Relaxed surfaces of Ag2ZnScF7 (Imm2)

Miller indices refer to the conventional cell with roughly a = 7.4 Å, b = 10.6 Å, c = 7.8 Å. A slab's termination, or an adsorbate's site, needn't be the most stable one. Unless it was free, the lattice is the bulk crystal's, which may come from another functional.

A (011) slab (8 Ag, 28 F, 4 Sc and 4 Zn atoms), relaxed in r2SCAN with the first 19 atoms held:
44
Lattice="7.4449 0 0 3.7224 6.5799 0 0 0 27.5409" pbc="T T F"
F 1.488 1.845 11.471
F 5.957 1.845 11.471
Sc 7.445 3.162 11.789
Ag 3.722 3.283 11.84
Zn 5.6 6.45 11.764
Zn 9.289 6.45 11.764
F 5.972 4.485 12.057
F 8.918 4.485 12.057
F 3.722 6.069 12.283
F 2.249 0.18 13.727
F 5.196 0.18 13.727
F 7.445 2.903 13.814
F 3.722 2.717 14.115
Ag 7.445 0.748 14.808
Sc 3.722 0.833 14.908
Ag 5.635 3.991 15.115
Ag 9.255 3.991 15.115
F 7.445 5.559 15.763
F 3.722 5.328 16.03
F 5.349 4.816 7.577
F 9.541 4.816 7.577
F 7.445 0.793 7.973
Sc 3.722 5.394 8.505
Ag 7.445 5.517 8.616
Ag 1.843 1.996 8.892
Ag 5.602 1.996 8.892
F 3.722 3.427 9.382
F 7.445 3.417 9.793
F 5.178 6.104 9.83
F 9.711 6.104 9.83
F 3.722 0.3 11.191
F 2.189 1.524 16.079
F 5.256 1.524 16.079
F 2.148 3.795 17.67
F 5.297 3.795 17.67
Zn 1.878 1.832 18.036
Zn 5.567 1.832 18.036
Sc 3.722 5.09 18.139
Ag 7.445 5.198 18.159
F 7.445 2.3 18.318
F 5.22 6.471 18.307
F 9.67 6.471 18.307
F 3.722 1.495 18.565
F 3.722 4.454 19.881

A (100) slab (12 Ag, 42 F, 6 Sc and 6 Zn atoms), relaxed in r2SCAN with the first 26 atoms held:
66
Lattice="7.7851 0 0 0 10.6101 0 0 0 26.1694" pbc="T T F"
Zn 3.557 0 11.24
Ag 3.821 5.305 11.172
Zn 7.449 5.305 11.207
Ag 7.713 0 11.275
F 4.956 1.411 11.611
F 6.045 3.886 11.596
F 6.045 6.724 11.596
F 4.956 9.199 11.611
F 2.857 0 13.085
F 7.308 1.647 13.085
Sc 5.522 2.637 13.085
Ag 1.599 2.796 13.085
F 3.768 3.686 13.085
F 0.309 5.305 13.085
F 3.768 6.924 13.085
Ag 1.599 7.814 13.085
Sc 5.522 7.974 13.085
F 7.308 8.963 13.085
F 4.956 1.411 14.558
F 6.045 3.886 14.573
F 6.045 6.724 14.573
F 4.956 9.199 14.558
Zn 3.557 0 14.929
Ag 7.713 0 14.895
Ag 3.821 5.305 14.997
Zn 7.449 5.305 14.963
Ag 0.726 0 7.475
F 2.483 1.459 7.765
F 1.138 3.779 7.751
F 1.138 6.831 7.751
F 2.483 9.152 7.765
Zn 0.4 5.305 8.51
F 7.767 1.579 9.194
Sc 1.851 2.528 9.215
Sc 1.851 8.082 9.215
F 7.767 9.031 9.194
Ag 5.49 2.125 9.328
F 6.531 5.305 9.325
Ag 5.49 8.485 9.328
F 4.359 0 9.461
F 3.566 3.463 9.594
F 3.566 7.148 9.594
F 0.968 4.004 10.405
F 0.968 6.606 10.405
F 2.072 1.414 10.898
F 2.072 9.196 10.898
F 2.072 1.414 15.271
F 2.072 9.196 15.271
F 0.968 4.004 15.764
F 0.968 6.606 15.764
F 3.566 3.463 16.576
F 3.566 7.148 16.576
F 4.359 0 16.709
Ag 5.49 2.125 16.842
F 6.531 5.305 16.845
Ag 5.49 8.485 16.842
F 7.767 1.579 16.976
Sc 1.851 2.528 16.954
Sc 1.851 8.082 16.954
F 7.767 9.031 16.976
Zn 0.4 5.305 17.66
F 2.483 1.459 18.405
F 1.138 3.779 18.418
F 1.138 6.831 18.418
F 2.483 9.152 18.405
Ag 0.726 0 18.694

A (011) slab (8 Ag, 28 F, 4 Sc and 4 Zn atoms), relaxed in r2SCAN with the first 19 atoms held:
44
Lattice="7.4449 0 0 3.7224 6.5799 0 0 0 27.4922" pbc="T T F"
F 7.445 2.903 11.511
F 3.722 2.717 11.811
Ag 7.445 0.748 12.505
Sc 3.722 0.833 12.605
Ag 5.635 3.991 12.811
Ag 9.255 3.991 12.811
F 7.445 5.559 13.459
F 3.722 5.328 13.727
F 2.234 1.532 13.765
F 5.211 1.532 13.765
F 7.445 2.259 15.173
F 2.234 3.819 15.444
F 5.211 3.819 15.444
Zn 1.844 1.845 15.737
Zn 5.6 1.845 15.737
Sc 3.722 5.136 15.762
Ag 7.445 5.257 15.813
F 5.196 6.459 16.03
F 9.694 6.459 16.03
F 7.445 3.733 7.636
F 3.722 0.148 8.968
F 1.491 1.753 9.281
F 5.954 1.753 9.281
F 3.722 5.923 9.252
Ag 3.722 3.168 9.43
Sc 7.445 3.154 9.397
Zn 5.61 6.393 9.503
Zn 9.28 6.393 9.503
F 5.881 4.444 9.867
F 9.009 4.444 9.867
F 2.201 0.128 11.475
F 5.244 0.128 11.475
F 3.722 1.416 16.319
F 1.435 2.179 17.677
F 6.01 2.179 17.677
F 3.722 4.881 17.76
F 7.445 4.892 18.235
Ag 5.574 6.336 18.635
Ag 9.316 6.336 18.635
Ag 3.722 2.725 18.89
Sc 7.445 2.884 19.029
F 7.445 0.906 19.559
F 5.802 3.403 19.956
F 9.087 3.403 19.956

A (013) slab (20 Ag, 70 F, 10 Sc and 10 Zn atoms), relaxed in r2SCAN with the first 44 atoms held:
110
Lattice="7.4449 0 0 3.7224 16.3843 0 0 0 27.3259" pbc="T T F"
F 7.445 3.23 11.423
F 7.445 6.97 11.529
F 5.957 12.645 11.616
F 8.933 12.645 11.616
F 2.249 1.68 11.821
F 5.196 1.68 11.821
F 3.722 6.914 11.878
Sc 3.722 0.355 12.08
Ag 7.445 0.487 12.08
Ag 5.635 8.474 12.314
Ag 9.255 8.474 12.314
F 7.445 10.17 12.312
F 5.957 15.401 12.291
F 8.933 15.401 12.291
F 2.249 4.422 12.491
F 5.196 4.422 12.491
F 3.722 10.059 12.647
F 3.722 13.856 12.638
Ag 7.445 5.361 13.273
Sc 3.722 5.477 13.333
Zn 5.567 13.69 13.318
Zn 9.323 13.69 13.318
F 7.445 13.537 13.944
F 3.722 0.892 14.05
F 2.234 6.567 14.137
F 5.211 6.567 14.137
F 5.196 11.986 14.342
F 9.694 11.986 14.342
F 7.445 0.836 14.399
Sc 3.722 10.662 14.601
Ag 7.445 10.793 14.601
Ag 1.912 2.396 14.834
Ag 5.533 2.396 14.834
F 3.722 4.092 14.833
F 2.234 9.323 14.811
F 5.211 9.323 14.811
F 5.196 14.728 15.012
F 9.694 14.728 15.012
F 7.445 3.981 15.168
F 7.445 7.778 15.159
Zn 1.844 7.612 15.839
Zn 5.6 7.612 15.839
Ag 7.445 15.667 15.793
Sc 3.722 15.784 15.853
F 1.528 0.252 7.398
F 5.917 0.252 7.398
F 7.445 6.792 7.686
F 7.445 9.58 7.81
Ag 3.722 0.567 7.865
F 3.722 9.371 8.045
Sc 7.445 1.014 8.391
Zn 5.634 9.301 8.475
Zn 9.256 9.301 8.475
F 1.383 2.275 9.09
F 6.062 2.275 9.09
F 7.445 12.915 9.332
F 3.722 13.318 9.305
Sc 7.445 6.443 9.534
F 5.728 7.732 9.566
F 9.162 7.732 9.566
F 1.442 5.084 9.738
F 6.003 5.084 9.738
Ag 3.722 6.013 9.672
Ag 5.611 14.498 9.692
Ag 9.279 14.498 9.692
F 5.895 10.53 9.944
F 8.995 10.53 9.944
F 3.722 16.155 9.878
F 7.445 16.118 10.138
F 3.722 3.613 10.186
Zn 1.839 3.349 10.724
Zn 5.606 3.349 10.724
Sc 7.445 11.588 10.782
Ag 3.722 11.736 10.918
F 3.722 7.562 16.558
F 3.722 11.089 16.606
F 1.535 0.47 16.71
F 5.909 0.47 16.71
F 1.537 5.838 16.777
F 5.908 5.838 16.777
F 7.445 11.256 16.992
Sc 7.445 4.609 17.144
Ag 3.722 4.614 17.253
F 3.722 14.452 17.394
F 1.43 3.189 17.481
F 6.015 3.189 17.481
F 6.055 8.676 17.483
F 8.835 8.676 17.483
Ag 5.383 12.551 17.628
Ag 9.506 12.551 17.628
F 7.445 14.265 17.631
F 3.722 2.039 18.238
Ag 3.722 9.317 18.345
Zn 1.841 1.495 18.39
Zn 5.604 1.495 18.39
Sc 7.445 9.845 18.464
F 7.445 5.302 18.983
F 7.445 1.246 19.075
F 5.777 10.692 19.136
F 9.113 10.692 19.136
F 3.722 5.852 19.258
Ag 1.854 6.984 19.291
Ag 5.591 6.984 19.291
Sc 7.445 14.825 19.479
F 6.093 16.359 19.53
F 8.796 16.359 19.53
Ag 3.722 15.09 19.704
F 7.445 8.283 19.786
F 5.853 13.804 19.939
F 9.037 13.804 19.939

A (110) slab (16 Ag, 56 F, 8 Sc and 8 Zn atoms), relaxed in r2SCAN with the first 38 atoms held:
88
Lattice="7.5599 0 0 -0.4571 13.3476 0 0 0 27.0885" pbc="T T F"
F 2.265 1.916 11.443
F 5.816 8.59 11.443
F 6.87 1.615 11.511
F 2.861 8.289 11.511
Ag 4.52 2.799 11.979
Sc 0.651 3.03 12.011
Zn 2.397 6.372 12.007
Ag 0.512 9.473 11.979
Sc 4.202 9.704 12.011
Zn 5.948 13.046 12.007
Ag 6.078 6.326 12.103
Ag 2.07 13 12.103
F 1.944 4.468 12.514
F 5.496 11.142 12.514
F 6.571 4.092 12.614
F 2.562 10.765 12.614
F 4.879 0.419 13.141
F 0.87 7.093 13.141
F 3.653 6.375 13.544
F -0.355 13.049 13.544
F 0.775 2.496 13.948
F 4.327 9.169 13.948
F 4.299 2.727 14.474
F 0.29 9.401 14.474
F 2.588 0.314 14.575
F 6.14 6.988 14.575
Ag 2.557 4.211 14.985
Ag 6.109 10.885 14.985
Zn 0.695 0.809 15.082
Sc 4.465 0.781 15.077
Ag 6.403 3.93 15.11
Sc 0.457 7.455 15.077
Zn 4.246 7.483 15.082
Ag 2.395 10.604 15.11
F 6.344 1.3 15.577
F 0.682 5.506 15.645
F 2.336 7.974 15.577
F 4.233 12.18 15.645
F 4.128 9.62 7.712
F 4.162 13.249 7.899
F 0.374 7.122 8.123
F 6.205 11.406 8.153
F 2.347 4.828 8.394
Zn 4.161 11.407 8.424
F 2.093 11.558 8.368
F 6.132 4.985 8.577
Ag 6.029 8.476 8.585
F 4.18 6.912 8.674
Ag 2.292 8.455 8.65
F 0.822 0.355 8.818
Ag 6.211 1.349 9.023
Zn 0.502 5.415 9.017
Sc 4.201 5.005 9.064
Sc 0.297 11.722 9.091
Ag 3.128 0.836 9.414
F 4.401 3.033 9.486
F 0.396 9.778 9.586
F 0.424 3.736 10.134
F 4.012 10.513 10.203
F 4.677 13.129 10.527
F 1.011 6.378 10.635
F 4.001 5.404 10.973
F 0.027 12.142 11
F 4.293 5.578 16.089
F 0.216 12.572 16.279
F 1.4 2.173 16.416
F 4.681 8.425 16.691
F 4.027 1.261 17.016
F -0.021 7.821 17.039
F 6.691 10.407 17.326
F 2.248 11.045 17.348
F 6.137 4.145 17.584
Ag 6.706 1.706 18.037
Ag 0.937 4.849 17.987
Sc 4.512 5.285 18.009
Zn 2.442 1.89 18.068
Zn 6.064 8.621 18.076
Ag 4.447 11.561 18.067
Sc 0.487 11.763 18.149
Ag 2.571 8.774 18.346
F 3.562 3.588 18.433
F 2.824 6.275 18.368
F 2.029 0.064 18.682
F 6.382 12.786 18.699
F 5.668 6.675 18.761
F 0.991 2.779 19.014
F 4.772 9.461 19.185
F 0.813 10.259 19.346
